Relaxed structures from a DFT study of the aqueous equilibrium [As(OH)3] + C2H2O4 ⇌ [As(C2O4)(OH)(H2O)] + H2O; ligand, in any protonation state: oxalate

They can include metastable forms and fragments. Learned potentials proposed many of the starting structures.

A dissolved species (1 As, 2 C, 1 H and 5 O atoms, singlet), relaxed in B3LYP-D4 in a continuum of water:
9
pbc="F F F"
As -0.272 -0.602 1.471
O -0.825 0.94 0.519
C -0.042 1.296 -0.481
O -0.222 2.258 -1.19
C 1.167 0.337 -0.656
O 2.001 0.49 -1.517
O 1.167 -0.637 0.231
O -1.299 -1.694 0.523
H -1.674 -2.386 1.099

A dissolved species (1 As, 2 C, 3 H and 6 O atoms, singlet), relaxed in B3LYP-D4 in a continuum of water:
12
pbc="F F F"
As 0.523 0.564 0.798
O -1.271 0.268 1.501
C -2.208 0.115 0.604
O -3.388 -0.051 0.836
C -1.655 0.171 -0.846
O -0.356 0.366 -0.892
O -2.366 0.048 -1.82
O 2.386 0.603 -0.76
O 0.858 -1.17 1.062
H 3.208 0.639 -0.242
H 2.452 -0.219 -1.276
H 1.817 -1.335 1.034

A dissolved species (1 As, 2 C, 3 H and 6 O atoms, singlet), relaxed in B3LYP-D4 in a continuum of water:
12
pbc="F F F"
As -0.9 0.461 -1.476
O 0.044 -0.937 -0.44
C 0.885 -0.791 0.53
O 1.506 -1.702 1.058
C 1.11 0.651 1.061
O 0.516 1.61 0.618
O 1.999 0.74 2.027
O -2.275 0.618 -0.345
O -1.801 -0.804 -2.368
H -1.339 -1.013 -3.199
H 2.351 -0.153 2.23
H -2.095 1.319 0.305

A dissolved species (1 As, 2 C, 5 H and 7 O atoms, singlet), relaxed in B3LYP-D4 in a continuum of water:
15
pbc="F F F"
As -0.2 -0.271 -1.464
O 1.878 1.446 3.216
C 1.788 1.69 1.919
O 2.303 2.649 1.393
C 0.959 0.626 1.145
O 0.852 0.852 -0.11
O 0.494 -0.319 1.788
O -0.102 -1.764 -0.49
O -1.777 0.265 -0.775
O -1.441 -1.834 -2.991
H -1.793 -1.303 -3.724
H -2.228 -2.174 -2.534
H -2.102 1.045 -1.259
H 1.388 0.622 3.422
H -0.02 -1.529 0.462

A dissolved species with 12 outer waters (1 As, 2 C, 25 H and 17 O atoms, singlet), relaxed in B3LYP-D4 in a continuum of water:
45
pbc="F F F"
As -1.415 -0.589 1.266
O -2.805 0.444 0.239
C -2.498 0.69 -0.992
O -3.151 1.366 -1.775
C -1.172 0.018 -1.423
O -0.74 0.076 -2.559
O -0.586 -0.628 -0.451
O -2.398 -2.059 1.033
H -2.161 -2.733 1.732
O 2.318 0.876 -0.566
H 2.188 0.114 -1.183
H 1.441 1.335 -0.517
O 3.546 3.008 -1.778
H 3.204 2.19 -1.337
H 4.35 3.243 -1.292
O 2.182 0.054 1.997
H 3.049 -0.047 2.418
H 2.356 0.319 1.052
O 0.394 -1.928 1.719
H 1.127 -1.275 1.889
H 0.663 -2.439 0.906
O 1.85 -1.226 -2.31
H 1.609 -1.98 -1.727
H 0.986 -0.854 -2.578
O -1.637 -3.47 -1.266
H -1.998 -2.982 -0.492
H -2.045 -4.348 -1.226
O 0.415 2.14 2.544
H 1.095 1.43 2.471
H 0.883 2.896 2.929
O 0.978 -3.259 -0.57
H 0.051 -3.448 -0.874
H 1.423 -4.118 -0.518
O 0.031 2.371 -0.224
H 0.101 2.39 0.757
H 0.414 3.223 -0.534
O 1.334 4.589 -1.301
H 1.557 5.289 -0.669
H 2.184 4.112 -1.466
O -5.529 2.51 -0.779
H -4.696 2.097 -1.095
H -5.642 2.165 0.119
O -1.413 -3.686 2.955
H -0.556 -3.255 2.761
H -1.288 -4.618 2.716

A dissolved species with 12 outer waters (1 As, 2 C, 27 H and 18 O atoms, singlet), relaxed in B3LYP-D4 in a continuum of water:
48
pbc="F F F"
As -1.275 -0.598 1.295
O -2.914 -1.395 2.056
C -3.331 -2.473 1.46
O -4.324 -3.113 1.755
C -2.416 -2.889 0.277
O -1.398 -2.075 0.104
O -2.639 -3.863 -0.409
O 0.77 -0.296 0.046
O -0.305 -1.428 2.528
H 1.048 0.579 0.399
H 1.524 -0.919 0.244
H 0.445 -0.818 2.799
O -1.04 5.992 1.379
H -0.394 6.702 1.511
H -0.745 5.261 1.978
O 1.564 0.381 3.195
H 1.395 1.075 2.522
H 2.464 0.071 3.008
O -0.313 3.874 2.981
H 0.222 3.278 2.408
H 0.27 4.104 3.721
O -1.215 5.14 -1.223
H -1.114 5.491 -0.302
H -0.438 5.465 -1.702
O -0.567 -2.479 -3.016
H -0.124 -2.578 -3.888
H -0.534 -1.519 -2.815
O 2.821 -1.96 0.603
H 2.28 -2.686 1.007
H 3.355 -1.603 1.328
O -0.38 0.288 -2.331
H 0.27 0.633 -2.961
H 0.143 0.044 -1.527
O 0.981 -3.775 1.46
H 0.407 -3.061 1.803
H 0.707 -3.913 0.522
O -1.063 2.485 -0.549
H -0.916 1.87 -1.296
H -1.114 3.397 -0.924
O 0.993 2.262 1.113
H 0.234 2.402 0.469
H 1.734 2.782 0.767
O 0.578 -4.238 -1.247
H 0.185 -3.563 -1.857
H 1.47 -4.395 -1.592
O 0.711 -2.903 -5.463
H 0.34 -2.39 -6.199
H 1.646 -2.645 -5.438
